Relaxed crystal structures

NbVBC (Cmcm), relaxed in r2SCAN:
{"group": "Cmcm", "cell": {"a": 3.15, "b": 16.878, "c": 3.092}, "sites": [["V", "4c", 0, 0.0666, 0.25], ["Nb", "4c", 0, 0.3143, 0.25], ["B", "4c", 0, 0.4695, 0.25], ["C", "4c", 0, 0.1844, 0.25]]}
